Relaxed structures from a DFT study of the C11b MoSi2(110) / 2.8 F atoms per nm² / C11b MoSi2(110) junction

They can include metastable forms and reference structures, such as a clean host or a free molecule. Learned potentials proposed many of the starting structures, and made any amorphous part.

The stack (F2Mo39Si78), relaxed in r2SCAN under constraints:
119
Lattice="9.0348 0 0 4.4962 7.8366 0 0 0 34" pbc="T T F"
Si 1.114 0.645 6.5
Si 5.632 0.645 6.5
Mo 3.383 1.959 6.5
Mo 7.9 1.959 6.5
Si 5.651 3.273 6.5
Si 10.169 3.273 6.5
Si 3.362 4.564 6.5
Si 7.88 4.564 6.5
Mo 5.631 5.877 6.5
Mo 10.148 5.877 6.5
Si 7.899 7.191 6.5
Si 12.417 7.191 6.5
Mo 0 0 8.764
Mo 4.517 0 8.764
Si 2.268 1.314 8.764
Si 6.786 1.314 8.764
Si 4.497 2.604 8.764
Si 9.014 2.604 8.764
Mo 2.248 3.918 8.764
Mo 6.765 3.918 8.764
Si 4.517 5.232 8.764
Si 9.034 5.232 8.764
Si 6.745 6.523 8.764
Si 11.262 6.523 8.764
Si 1.119 0.649 11.021
Si 5.635 0.647 11.044
Mo 3.385 1.96 11.011
Mo 7.898 1.963 11.008
Si 5.65 3.27 11.043
Si 10.165 3.274 11.036
Si 3.366 4.564 11.038
Si 7.884 4.566 11.044
Mo 5.634 5.876 11.012
Mo 10.147 5.875 11.012
Si 7.9 7.188 11.042
Si 12.407 7.186 11.019
Mo 9.023 0.009 13.227
Mo 4.518 0.007 13.279
Si 2.275 1.318 13.276
Si 6.775 1.312 13.316
Si 4.504 2.604 13.32
Si 9.017 2.613 13.291
Mo 2.255 3.914 13.276
Mo 6.768 3.911 13.288
Si 4.507 5.225 13.291
Si 9.041 5.235 13.332
Si 6.751 6.521 13.309
Si 11.267 6.524 13.299
Si 1.079 0.615 15.419
Mo 3.374 1.958 15.536
Mo 7.896 1.963 15.546
Mo 5.645 5.889 15.469
Mo 10.127 5.866 15.503
Si 12.464 7.191 15.536
Si 5.688 0.585 15.643
Si 10.17 3.236 15.594
Si 5.625 3.309 15.601
Si 3.358 4.617 15.594
Si 7.889 4.585 15.586
Si 7.864 7.209 15.605
Mo 4.46 0.05 17.837
F 1.05 0.583 17.815
Si 6.803 1.374 17.83
Si 2.482 1.465 17.84
Si 4.552 2.724 17.844
Si 8.938 2.762 17.836
Mo 6.794 3.925 17.833
Mo 11.268 3.92 17.841
Si 9.136 5.333 17.837
Si 6.796 6.368 17.849
F 12.37 6.869 18.069
Si 12.466 7.119 19.735
Si 5.712 0.549 20.046
Mo 3.377 1.944 20.138
Mo 7.898 1.947 20.113
Si 10.171 3.205 20.094
Si 5.632 3.287 20.078
Si 3.361 4.598 20.137
Si 7.894 4.56 20.091
Si 7.869 7.192 20.078
Mo 10.121 5.832 20.174
Mo 5.658 5.857 20.207
Si 1.056 0.575 20.256
Si 6.791 1.276 22.337
Si 9.045 5.209 22.345
Si 11.288 6.507 22.34
Si 2.278 1.291 22.389
Si 4.516 2.582 22.356
Si 9.023 2.584 22.375
Mo 2.261 3.89 22.398
Mo 6.776 3.887 22.391
Si 4.51 5.215 22.376
Si 6.76 6.5 22.363
Mo 9.026 7.821 22.391
Mo 4.504 7.825 22.455
Si 1.122 0.621 24.641
Si 5.639 0.621 24.641
Mo 3.39 1.934 24.641
Mo 7.907 1.934 24.641
Si 5.658 3.248 24.641
Si 10.176 3.248 24.641
Si 3.37 4.539 24.641
Si 7.887 4.539 24.641
Mo 5.638 5.853 24.641
Mo 10.155 5.853 24.641
Si 7.907 7.166 24.641
Si 12.424 7.166 24.641
Si 2.276 1.289 26.905
Si 6.793 1.289 26.905
Si 4.504 2.58 26.905
Si 9.022 2.58 26.905
Mo 2.255 3.894 26.905
Mo 6.773 3.894 26.905
Si 4.524 5.207 26.905
Si 9.041 5.207 26.905
Si 6.752 6.498 26.905
Si 11.27 6.498 26.905
Mo 4.503 7.812 26.905
Mo 9.021 7.812 26.905

The stack (F2Mo39Si78), relaxed in r2SCAN under constraints:
119
Lattice="9.0348 0 0 4.4962 7.8366 0 0 0 34" pbc="T T F"
Si 1.114 0.645 6.5
Si 5.632 0.645 6.5
Mo 3.383 1.959 6.5
Mo 7.9 1.959 6.5
Si 5.651 3.273 6.5
Si 10.169 3.273 6.5
Si 3.362 4.564 6.5
Si 7.88 4.564 6.5
Mo 5.631 5.877 6.5
Mo 10.148 5.877 6.5
Si 7.899 7.191 6.5
Si 12.417 7.191 6.5
Mo 0 0 8.764
Mo 4.517 0 8.764
Si 2.268 1.314 8.764
Si 6.786 1.314 8.764
Si 4.497 2.604 8.764
Si 9.014 2.604 8.764
Mo 2.248 3.918 8.764
Mo 6.765 3.918 8.764
Si 4.517 5.232 8.764
Si 9.034 5.232 8.764
Si 6.745 6.523 8.764
Si 11.262 6.523 8.764
Si 1.106 0.647 11.046
Si 5.638 0.647 11.018
Mo 3.384 1.947 11.021
Mo 7.909 1.956 11.015
Si 5.654 3.276 11.05
Si 10.153 3.26 11.036
Si 3.36 4.566 11.043
Si 7.887 4.563 11.019
Mo 5.631 5.889 11.005
Mo 10.145 5.888 10.992
Si 7.89 7.185 11.03
Si 12.407 7.186 11.056
Mo 2.273 3.925 13.214
Mo 6.754 3.929 13.224
Si 9.056 5.204 13.215
Mo 4.511 0.004 13.271
Si 2.237 1.346 13.304
Si 6.79 1.335 13.263
Si 4.522 2.624 13.29
Si 4.51 5.222 13.283
Si 6.758 6.478 13.306
Mo 13.502 7.794 13.31
Si 9.018 2.684 13.42
Si 11.195 6.465 13.382
Si 5.66 0.706 15.444
Si 7.764 7.142 15.429
Si 1.104 0.747 15.481
Mo 3.439 1.927 15.535
Mo 7.819 1.864 15.542
Si 5.717 3.32 15.493
Si 3.37 4.492 15.464
Mo 5.567 5.927 15.577
Si 12.387 7.192 15.561
F 8.769 5.757 15.721
F 9.982 3.86 16.392
Si 3.421 0.566 17.669
Si 7.894 0.635 17.74
Mo 5.611 1.909 17.735
Mo 10.147 1.983 17.684
Si 3.368 3.266 17.707
Si 7.8 3.255 17.694
Si 5.662 4.523 17.688
Mo 12.366 5.876 17.739
Si 5.57 7.247 17.712
Si 10.155 7.159 17.742
Mo 7.868 5.842 17.79
Si 10.148 4.696 17.867
Si 9.04 1.311 19.944
Si 4.512 1.288 19.96
Si 2.224 2.591 19.952
Si 6.748 2.583 19.96
Mo 4.496 3.896 19.966
Mo 9.014 3.893 19.98
Si 6.751 5.2 19.967
Si 11.306 5.206 20.029
Si 4.485 6.503 19.962
Si 8.976 6.516 19.977
Mo 6.737 7.82 19.951
Mo 11.266 7.816 19.974
Si 3.359 0.628 22.232
Si 7.882 0.63 22.235
Mo 1.113 1.94 22.236
Mo 5.628 1.939 22.235
Si 3.38 3.25 22.232
Si 7.894 3.251 22.238
Si 5.609 4.543 22.236
Si 10.122 4.543 22.24
Mo 3.364 5.861 22.24
Mo 7.874 5.861 22.234
Si 5.629 7.176 22.23
Si 10.144 7.175 22.236
Si 4.515 1.295 24.497
Si 9.033 1.295 24.497
Si 2.226 2.586 24.497
Si 6.744 2.586 24.497
Mo 4.495 3.9 24.497
Mo 9.012 3.9 24.497
Si 6.763 5.214 24.497
Si 11.281 5.214 24.497
Si 4.474 6.504 24.497
Si 8.992 6.504 24.497
Mo 6.743 7.818 24.497
Mo 11.26 7.818 24.497
Si 3.361 0.627 26.761
Si 7.878 0.627 26.761
Mo 5.629 1.941 26.761
Mo 10.147 1.941 26.761
Si 3.381 3.254 26.761
Si 7.898 3.254 26.761
Si 5.609 4.545 26.761
Si 10.126 4.545 26.761
Mo 7.878 5.859 26.761
Mo 12.395 5.859 26.761
Si 5.629 7.173 26.761
Si 10.146 7.173 26.761

The stack (F2Mo39Si78), relaxed in r2SCAN under constraints:
119
Lattice="9.0348 0 0 4.4962 7.8366 0 0 0 34" pbc="T T F"
Si 1.114 0.645 6.5
Si 5.632 0.645 6.5
Mo 3.383 1.959 6.5
Mo 7.9 1.959 6.5
Si 5.651 3.273 6.5
Si 10.169 3.273 6.5
Si 3.362 4.564 6.5
Si 7.88 4.564 6.5
Mo 5.631 5.877 6.5
Mo 10.148 5.877 6.5
Si 7.899 7.191 6.5
Si 12.417 7.191 6.5
Mo 0 0 8.764
Mo 4.517 0 8.764
Si 2.268 1.314 8.764
Si 6.786 1.314 8.764
Si 4.497 2.604 8.764
Si 9.014 2.604 8.764
Mo 2.248 3.918 8.764
Mo 6.765 3.918 8.764
Si 4.517 5.232 8.764
Si 9.034 5.232 8.764
Si 6.745 6.523 8.764
Si 11.262 6.523 8.764
Si 1.12 0.647 11.043
Si 5.635 0.647 11.046
Mo 3.385 1.957 11.016
Mo 7.901 1.954 11.015
Si 5.644 3.268 11.023
Si 10.167 3.267 11.029
Si 3.37 4.566 11.031
Si 7.879 4.563 11.034
Mo 5.63 5.881 11.012
Mo 10.15 5.88 11.008
Si 7.896 7.192 11.033
Si 12.415 7.19 11.04
Mo 6.771 3.914 13.25
Mo 4.516 0.007 13.284
Mo 9.033 0.009 13.293
Si 2.273 1.313 13.316
Si 6.779 1.321 13.319
Si 4.514 2.611 13.333
Si 9.023 2.601 13.297
Mo 2.261 3.914 13.252
Si 4.519 5.221 13.295
Si 9.045 5.237 13.252
Si 6.751 6.532 13.306
Si 11.271 6.523 13.314
Si 7.871 4.595 15.396
Mo 3.38 1.959 15.541
Si 10.168 3.313 15.516
Mo 5.634 5.866 15.525
Mo 10.165 5.88 15.464
Si 1.116 0.644 15.602
Si 5.644 0.657 15.577
Mo 7.94 1.981 15.581
Si 3.374 4.548 15.552
Si 7.912 7.132 15.642
Si 12.399 7.167 15.582
Si 5.731 3.306 15.804
F 9.242 3.003 17.311
Mo 4.511 0.062 17.811
Si 2.273 1.226 17.823
Si 6.823 1.283 17.846
Si 4.466 2.594 17.82
Mo 2.26 3.866 17.794
Si 4.491 5.206 17.82
Si 6.779 6.368 17.821
Si 11.152 6.444 17.819
Mo 4.457 7.734 17.796
F 7.763 4.78 18.013
Si 7.855 4.516 19.861
Si 1.06 0.665 20.004
Si 5.68 3.283 19.987
Si 10.086 3.295 20.049
Si 3.33 4.544 20.037
Si 7.879 7.108 20.009
Si 12.365 7.161 20.032
Si 5.613 0.627 20.059
Mo 3.36 1.942 20.066
Mo 7.853 1.928 20.137
Mo 5.586 5.868 20.096
Mo 10.131 5.873 20.128
Si 2.221 1.288 22.29
Si 6.743 1.294 22.296
Si 4.47 2.588 22.287
Si 8.982 2.595 22.307
Mo 11.242 3.887 22.337
Si 4.473 5.201 22.309
Si 8.974 5.202 22.292
Si 6.716 6.504 22.289
Si 11.226 6.501 22.287
Mo 8.965 7.818 22.34
Mo 13.495 7.813 22.338
Mo 6.718 3.9 22.359
Si 1.073 0.624 24.575
Si 5.59 0.624 24.575
Mo 3.341 1.938 24.575
Mo 7.859 1.938 24.575
Si 5.61 3.251 24.575
Si 10.127 3.251 24.575
Si 3.321 4.542 24.575
Si 7.838 4.542 24.575
Mo 5.589 5.856 24.575
Mo 10.107 5.856 24.575
Si 7.858 7.17 24.575
Si 12.375 7.17 24.575
Si 2.227 1.292 26.839
Si 6.744 1.292 26.839
Si 4.456 2.583 26.839
Si 8.973 2.583 26.839
Mo 6.724 3.897 26.839
Mo 11.241 3.897 26.839
Si 4.475 5.21 26.839
Si 8.992 5.21 26.839
Si 6.704 6.501 26.839
Si 11.221 6.501 26.839
Mo 8.972 7.815 26.839
Mo 13.49 7.815 26.839

The stack (F2Mo39Si78), relaxed in r2SCAN under constraints:
119
Lattice="9.0348 0 0 4.4962 7.8366 0 0 0 34" pbc="T T F"
Si 1.114 0.645 6.5
Si 5.632 0.645 6.5
Mo 3.383 1.959 6.5
Mo 7.9 1.959 6.5
Si 5.651 3.273 6.5
Si 10.169 3.273 6.5
Si 3.362 4.564 6.5
Si 7.88 4.564 6.5
Mo 5.631 5.877 6.5
Mo 10.148 5.877 6.5
Si 7.899 7.191 6.5
Si 12.417 7.191 6.5
Mo 0 0 8.764
Mo 4.517 0 8.764
Si 2.268 1.314 8.764
Si 6.786 1.314 8.764
Si 4.497 2.604 8.764
Si 9.014 2.604 8.764
Mo 2.248 3.918 8.764
Mo 6.765 3.918 8.764
Si 4.517 5.232 8.764
Si 9.034 5.232 8.764
Si 6.745 6.523 8.764
Si 11.262 6.523 8.764
Si 5.644 0.653 11.033
Mo 3.38 1.962 11.023
Mo 7.912 1.961 11.015
Si 5.652 3.274 11.045
Si 10.163 3.253 11.036
Si 3.366 4.564 11.036
Si 7.872 4.553 11.016
Mo 5.635 5.878 11.026
Mo 10.156 5.882 10.956
Si 7.875 7.191 11.028
Si 12.425 7.194 11.043
Si 1.119 0.646 11.08
Si 9.011 5.268 13.102
Mo 4.55 0.017 13.185
Mo 11.277 3.912 13.197
Si 11.214 6.555 13.222
Si 6.793 1.324 13.307
Si 4.511 2.588 13.297
Mo 6.784 3.92 13.308
Si 4.495 5.201 13.303
Mo 13.486 7.809 13.344
Si 2.268 1.289 13.38
Si 9.063 2.619 13.41
Si 6.775 6.53 13.424
F 10.964 4.779 15.305
F 8.883 5.764 15.408
Si 5.631 0.602 15.51
Si 3.513 4.292 15.549
Mo 5.49 5.764 15.55
Si 1.208 0.61 15.591
Mo 3.457 1.842 15.591
Mo 7.884 1.937 15.582
Si 5.667 3.126 15.565
Si 12.449 7.21 15.617
Si 7.838 4.502 15.679
Si 2.127 2.628 17.598
Si 4.483 1.09 17.73
Si 9.04 1.21 17.743
Si 6.712 2.582 17.81
Mo 4.454 3.851 17.808
Si 6.748 5.179 17.752
Si 4.462 6.452 17.787
Mo 6.739 7.729 17.832
Mo 11.258 7.717 17.772
Mo 8.927 3.832 17.932
Si 11.169 5.155 17.909
Si 8.976 6.401 17.869
Si 3.339 0.552 20.021
Si 7.858 0.559 20.011
Mo 5.595 1.856 20.035
Si 3.338 3.162 19.987
Si 7.863 3.174 20.049
Si 5.58 4.471 20.034
Si 5.608 7.101 20.029
Mo 1.097 1.85 20.051
Si 10.104 4.456 20.087
Mo 3.332 5.79 20.063
Mo 7.846 5.787 20.095
Si 10.117 7.1 20.055
Si 4.485 1.219 22.294
Si 9.008 1.217 22.29
Si 2.207 2.508 22.292
Si 6.717 2.507 22.295
Mo 4.468 3.821 22.315
Mo 8.986 3.819 22.328
Si 6.731 5.133 22.311
Si 11.258 5.134 22.305
Si 4.455 6.431 22.304
Si 8.969 6.432 22.308
Mo 6.717 7.743 22.324
Mo 11.237 7.743 22.317
Si 3.338 0.548 24.569
Si 7.855 0.548 24.569
Mo 1.089 1.862 24.569
Mo 5.606 1.862 24.569
Si 3.358 3.176 24.569
Si 7.875 3.176 24.569
Si 5.586 4.467 24.569
Si 10.103 4.467 24.569
Mo 3.337 5.781 24.569
Mo 7.855 5.781 24.569
Si 5.606 7.094 24.569
Si 10.123 7.094 24.569
Si 4.492 1.217 26.833
Si 9.01 1.217 26.833
Si 2.203 2.508 26.833
Si 6.721 2.508 26.833
Mo 4.472 3.821 26.833
Mo 8.989 3.821 26.833
Si 6.74 5.135 26.833
Si 11.258 5.135 26.833
Si 4.451 6.426 26.833
Si 8.969 6.426 26.833
Mo 6.72 7.74 26.833
Mo 11.237 7.74 26.833

The stack (F2Mo39Si78), relaxed in r2SCAN under constraints:
119
Lattice="9.0348 0 0 4.4962 7.8366 0 0 0 34" pbc="T T F"
Si 1.114 0.645 6.5
Si 5.632 0.645 6.5
Mo 3.383 1.959 6.5
Mo 7.9 1.959 6.5
Si 5.651 3.273 6.5
Si 10.169 3.273 6.5
Si 3.362 4.564 6.5
Si 7.88 4.564 6.5
Mo 5.631 5.877 6.5
Mo 10.148 5.877 6.5
Si 7.899 7.191 6.5
Si 12.417 7.191 6.5
Mo 0 0 8.764
Mo 4.517 0 8.764
Si 2.268 1.314 8.764
Si 6.786 1.314 8.764
Si 4.497 2.604 8.764
Si 9.014 2.604 8.764
Mo 2.248 3.918 8.764
Mo 6.765 3.918 8.764
Si 4.517 5.232 8.764
Si 9.034 5.232 8.764
Si 6.745 6.523 8.764
Si 11.262 6.523 8.764
Si 5.634 0.649 11.037
Si 1.124 0.651 11.021
Mo 3.381 1.958 11.009
Mo 7.896 1.964 11
Si 10.16 3.268 11.049
Si 3.366 4.564 11.037
Si 7.882 4.565 11.046
Mo 5.633 5.872 11
Mo 10.145 5.876 11.003
Si 7.891 7.186 11.049
Si 12.415 7.19 11.04
Si 5.648 3.271 11.052
Mo 13.528 7.835 13.209
Si 2.25 1.303 13.32
Si 6.782 1.315 13.296
Si 4.492 2.602 13.317
Si 9.03 2.602 13.329
Mo 6.769 3.92 13.281
Mo 11.281 3.917 13.264
Si 4.515 5.228 13.296
Si 9.021 5.224 13.308
Si 6.751 6.537 13.329
Si 11.262 6.522 13.279
Mo 9.011 7.835 13.264
Si 12.467 7.22 15.412
Mo 3.405 1.972 15.477
Mo 7.885 1.972 15.517
Mo 5.634 5.858 15.517
Mo 10.176 5.893 15.46
Si 5.667 0.627 15.586
Si 10.186 3.212 15.625
Si 5.631 3.261 15.564
Si 3.364 4.603 15.586
Si 7.855 7.237 15.625
Si 7.93 4.593 15.673
Si 1.09 0.631 15.907
F 1.189 0.688 17.596
Mo 4.511 0.043 17.82
Si 6.772 1.399 17.814
Si 4.41 2.554 17.814
Si 8.924 2.897 17.817
Mo 2.282 3.891 17.82
Mo 6.681 3.869 17.827
Si 4.583 5.178 17.814
Si 6.954 6.299 17.818
Si 10.815 6.264 17.818
F 12.315 7.132 17.83
Si 5.662 0.625 20.048
Si 10.181 3.216 19.991
Si 3.36 4.6 20.048
Si 7.927 4.591 19.965
Si 7.856 7.23 19.991
Si 1.081 0.626 20.116
Mo 7.893 1.959 20.128
Si 5.631 3.261 20.08
Mo 5.628 5.871 20.128
Mo 3.391 1.964 20.161
Mo 10.172 5.891 20.181
Si 12.45 7.21 20.205
Si 2.261 1.309 22.349
Si 6.772 1.315 22.345
Si 4.494 2.603 22.325
Si 9.028 2.62 22.322
Si 4.511 5.22 22.345
Si 9.02 5.224 22.331
Si 6.765 6.527 22.322
Mo 0.006 0.003 22.419
Mo 4.517 0 22.385
Mo 2.248 3.918 22.385
Mo 6.768 3.92 22.363
Si 11.261 6.522 22.357
Si 1.114 0.645 24.62
Si 5.631 0.645 24.62
Mo 3.382 1.959 24.62
Mo 7.899 1.959 24.62
Si 5.651 3.273 24.62
Si 10.168 3.273 24.62
Si 3.362 4.563 24.62
Si 7.879 4.563 24.62
Mo 5.63 5.877 24.62
Mo 10.148 5.877 24.62
Si 7.899 7.191 24.62
Si 12.416 7.191 24.62
Mo -0.001 0 26.884
Mo 4.517 0 26.884
Si 2.268 1.313 26.884
Si 6.785 1.313 26.884
Si 4.496 2.604 26.884
Si 9.014 2.604 26.884
Mo 2.247 3.918 26.884
Mo 6.765 3.918 26.884
Si 4.516 5.232 26.884
Si 9.033 5.232 26.884
Si 6.744 6.522 26.884
Si 11.262 6.522 26.884

The stack (F2Mo39Si78, net moment 1.7 μB), relaxed in r2SCAN under constraints:
119
Lattice="9.0348 0 0 4.4962 7.8366 0 0 0 34" pbc="T T F"
Si 1.114 0.645 6.5
Si 5.632 0.645 6.5
Mo 3.383 1.959 6.5
Mo 7.9 1.959 6.5
Si 5.651 3.273 6.5
Si 10.169 3.273 6.5
Si 3.362 4.564 6.5
Si 7.88 4.564 6.5
Mo 5.631 5.877 6.5
Mo 10.148 5.877 6.5
Si 7.899 7.191 6.5
Si 12.417 7.191 6.5
Mo 0 0 8.764
Mo 4.517 0 8.764
Si 2.268 1.314 8.764
Si 6.786 1.314 8.764
Si 4.497 2.604 8.764
Si 9.014 2.604 8.764
Mo 2.248 3.918 8.764
Mo 6.765 3.918 8.764
Si 4.517 5.232 8.764
Si 9.034 5.232 8.764
Si 6.745 6.523 8.764
Si 11.262 6.523 8.764
Si 1.129 0.644 11.046
Mo 3.38 1.958 11
Mo 7.9 1.959 11.012
Si 5.64 3.266 11.037
Si 3.363 4.564 11.02
Si 7.886 4.577 11.046
Mo 5.625 5.874 10.972
Mo 10.146 5.876 11
Si 12.405 7.185 11.037
Si 5.631 0.645 11.054
Si 10.167 3.272 11.056
Si 7.886 7.183 11.054
Mo 4.547 0.017 13.218
Mo 11.269 3.91 13.229
Si 4.553 5.253 13.204
Mo 9.029 0.005 13.26
Si 2.296 1.241 13.323
Si 6.764 1.301 13.297
Si 9.039 2.619 13.297
Si 4.475 2.67 13.338
Mo 6.767 3.91 13.26
Si 8.985 5.292 13.323
Si 11.309 6.471 13.338
Si 6.721 6.509 13.54
F 6.853 6.585 15.276
Si 5.539 0.592 15.532
Si 1.055 0.694 15.539
Mo 3.382 1.959 15.53
Mo 7.899 1.959 15.529
Si 5.709 3.224 15.525
Si 10.26 3.326 15.532
Si 7.892 4.489 15.539
Mo 10.148 5.877 15.53
Si 12.403 7.266 15.525
F 4.408 5.169 15.786
Si 4.54 5.246 17.523
Si 2.289 1.248 17.724
Si 4.469 2.676 17.739
Si 8.987 5.283 17.724
Si 11.31 6.462 17.739
Mo 4.53 0.008 17.832
Mo 9.032 0.008 17.801
Si 6.76 1.299 17.764
Si 9.035 2.616 17.764
Mo 6.771 3.911 17.801
Mo 11.251 3.9 17.843
Si 6.708 6.501 17.86
Si 1.122 0.649 20.028
Si 5.63 0.644 20.007
Mo 7.899 1.959 20.047
Si 5.637 3.276 20.019
Si 10.17 3.274 20.008
Si 3.373 4.57 20.011
Si 7.887 4.568 20.028
Si 7.901 7.192 20.044
Si 12.413 7.178 20.019
Mo 3.384 1.959 20.059
Mo 5.636 5.881 20.09
Mo 10.149 5.879 20.059
Mo 4.518 0 22.318
Mo 9.031 0.003 22.321
Si 2.263 1.312 22.29
Si 6.78 1.311 22.281
Si 4.501 2.606 22.283
Si 9.018 2.607 22.282
Mo 2.248 3.918 22.313
Mo 6.766 3.913 22.321
Si 4.509 5.228 22.3
Si 9.03 5.229 22.29
Si 6.745 6.523 22.282
Si 11.266 6.525 22.283
Si 1.113 0.645 24.561
Si 5.63 0.645 24.561
Mo 3.381 1.958 24.561
Mo 7.899 1.958 24.561
Si 5.65 3.272 24.561
Si 10.167 3.272 24.561
Si 3.361 4.563 24.561
Si 7.878 4.563 24.561
Mo 5.629 5.877 24.561
Mo 10.147 5.877 24.561
Si 7.898 7.19 24.561
Si 12.415 7.19 24.561
Si 2.267 1.313 26.825
Si 6.784 1.313 26.825
Si 4.496 2.604 26.825
Si 9.013 2.604 26.825
Mo 6.764 3.917 26.825
Mo 11.281 3.917 26.825
Si 4.515 5.231 26.825
Si 9.033 5.231 26.825
Si 6.744 6.522 26.825
Si 11.261 6.522 26.825
Mo 9.012 7.836 26.825
Mo 13.53 7.836 26.825

One of the parted halves (F2Mo19Si38), relaxed in r2SCAN with the first 24 atoms held:
59
Lattice="9.0348 0 0 4.4962 7.8366 0 0 0 34" pbc="T T F"
Si 1.114 0.645 6.5
Si 5.632 0.645 6.5
Mo 3.383 1.959 6.5
Mo 7.9 1.959 6.5
Si 5.651 3.273 6.5
Si 10.169 3.273 6.5
Si 3.362 4.564 6.5
Si 7.88 4.564 6.5
Mo 5.631 5.877 6.5
Mo 10.148 5.877 6.5
Si 7.899 7.191 6.5
Si 12.417 7.191 6.5
Mo 0 0 8.764
Mo 4.517 0 8.764
Si 2.268 1.314 8.764
Si 6.786 1.314 8.764
Si 4.497 2.604 8.764
Si 9.014 2.604 8.764
Mo 2.248 3.918 8.764
Mo 6.765 3.918 8.764
Si 4.517 5.232 8.764
Si 9.034 5.232 8.764
Si 6.745 6.523 8.764
Si 11.262 6.523 8.764
Si 1.124 0.656 11.042
Mo 3.385 1.959 11.002
Mo 7.901 1.958 11.03
Si 5.641 3.27 11.034
Si 3.368 4.57 11.024
Si 7.888 4.572 11.033
Mo 5.625 5.887 11.004
Mo 10.148 5.876 11.002
Si 7.891 7.189 11.025
Si 12.403 7.188 11.042
Si 5.627 0.642 11.053
Si 10.174 3.276 11.054
Mo 2.252 3.916 13.227
Mo 9.014 7.832 13.227
Si 2.292 1.279 13.327
Si 6.746 1.322 13.306
Si 4.478 2.642 13.319
Si 9.028 2.643 13.307
Mo 6.753 3.939 13.253
Si 4.534 5.238 13.274
Si 9.011 5.268 13.321
Si 6.731 6.511 13.274
Si 11.28 6.486 13.326
Mo 4.501 7.828 13.297
Mo 3.433 1.926 15.442
Mo 7.856 2.038 15.436
Mo 10.151 5.823 15.444
Si 5.539 0.588 15.516
Si 0.982 0.902 15.468
Si 5.585 3.188 15.492
Si 10.269 3.327 15.516
Si 7.989 4.578 15.494
Si 12.261 7.435 15.465
F 2.03 0.157 16.515
F 12.366 6.145 16.508

One of the parted halves (FMo16Si31), relaxed in r2SCAN with the first 24 atoms held:
48
Lattice="9.0348 0 0 4.4962 7.8366 0 0 0 34" pbc="T T F"
Si 1.114 0.645 6.5
Si 5.632 0.645 6.5
Mo 3.383 1.959 6.5
Mo 7.9 1.959 6.5
Si 5.651 3.273 6.5
Si 10.169 3.273 6.5
Si 3.362 4.564 6.5
Si 7.88 4.564 6.5
Mo 5.631 5.877 6.5
Mo 10.148 5.877 6.5
Si 7.899 7.191 6.5
Si 12.417 7.191 6.5
Mo 0 0 8.764
Mo 4.517 0 8.764
Si 2.268 1.314 8.764
Si 6.786 1.314 8.764
Si 4.497 2.604 8.764
Si 9.014 2.604 8.764
Mo 2.248 3.918 8.764
Mo 6.765 3.918 8.764
Si 4.517 5.232 8.764
Si 9.034 5.232 8.764
Si 6.745 6.523 8.764
Si 11.262 6.523 8.764
Si 1.118 0.656 11
Mo 3.356 1.947 10.983
Mo 7.903 1.956 10.985
Si 7.863 4.558 11.042
Mo 5.631 5.887 10.997
Mo 10.149 5.88 10.98
Si 12.413 7.19 11.026
Si 5.622 0.673 11.085
Si 5.621 3.254 11.094
Si 10.169 3.29 11.061
Si 3.381 4.544 11.097
Si 7.906 7.179 11.06
Mo 0.032 0.031 13.148
Si 2.317 1.246 13.218
Si 8.974 2.599 13.224
Mo 6.751 3.906 13.194
Mo 11.256 3.973 13.238
Si 9.022 5.203 13.214
Si 11.334 6.527 13.224
Mo 9.078 7.737 13.212
Si 6.814 1.289 13.293
Si 4.538 5.29 13.322
Si 6.738 6.51 13.292
F 2.706 2.156 14.646

One of the parted halves (FMo23Si47), relaxed in r2SCAN with the first 24 atoms held:
71
Lattice="9.0348 0 0 4.4962 7.8366 0 0 0 34" pbc="T T F"
Si 1.113 0.645 24.561
Si 5.63 0.645 24.561
Mo 3.381 1.958 24.561
Mo 7.899 1.958 24.561
Si 5.65 3.272 24.561
Si 10.167 3.272 24.561
Si 3.361 4.563 24.561
Si 7.878 4.563 24.561
Mo 5.629 5.877 24.561
Mo 10.147 5.877 24.561
Si 7.898 7.19 24.561
Si 12.415 7.19 24.561
Si 2.267 1.313 26.825
Si 6.784 1.313 26.825
Si 4.496 2.604 26.825
Si 9.013 2.604 26.825
Mo 6.764 3.917 26.825
Mo 11.281 3.917 26.825
Si 4.515 5.231 26.825
Si 9.033 5.231 26.825
Si 6.744 6.522 26.825
Si 11.261 6.522 26.825
Mo 9.012 7.836 26.825
Mo 13.53 7.836 26.825
F 4.749 3.732 14.522
Si 5.622 0.638 15.465
Si 7.918 7.227 15.547
Si 12.33 7.227 15.492
Si 1.158 0.632 15.629
Mo 3.406 1.935 15.611
Mo 7.977 1.933 15.617
Si 5.82 3.083 15.606
Si 10.282 3.296 15.555
Si 8.03 4.45 15.572
Mo 10.129 5.914 15.585
Si 6.694 6.489 17.623
Si 6.781 1.286 17.748
Si 4.475 2.652 17.724
Si 11.289 6.481 17.714
Si 2.273 1.321 17.778
Si 9.038 2.599 17.757
Mo 6.752 3.925 17.777
Mo 11.27 3.91 17.848
Si 4.509 5.241 17.815
Si 9.042 5.239 17.77
Mo 4.49 7.816 17.812
Mo 8.99 7.83 17.776
Si 1.118 0.638 20.032
Si 5.624 0.643 20.026
Mo 7.891 1.958 20.03
Si 5.641 3.266 20.025
Si 10.169 3.274 20.015
Si 3.364 4.564 20.05
Si 7.881 4.57 20.036
Si 7.879 7.181 20
Si 12.402 7.182 20.034
Mo 3.386 1.949 20.053
Mo 5.625 5.867 20.057
Mo 10.139 5.886 20.052
Mo 9.031 0.003 22.31
Si 2.263 1.311 22.29
Si 6.78 1.311 22.287
Si 4.498 2.604 22.296
Si 9.016 2.605 22.287
Mo 6.767 3.914 22.31
Mo 11.281 3.917 22.311
Si 4.516 5.231 22.289
Si 9.029 5.23 22.29
Si 6.747 6.524 22.296
Si 11.262 6.524 22.297
Mo 9.01 7.835 22.306
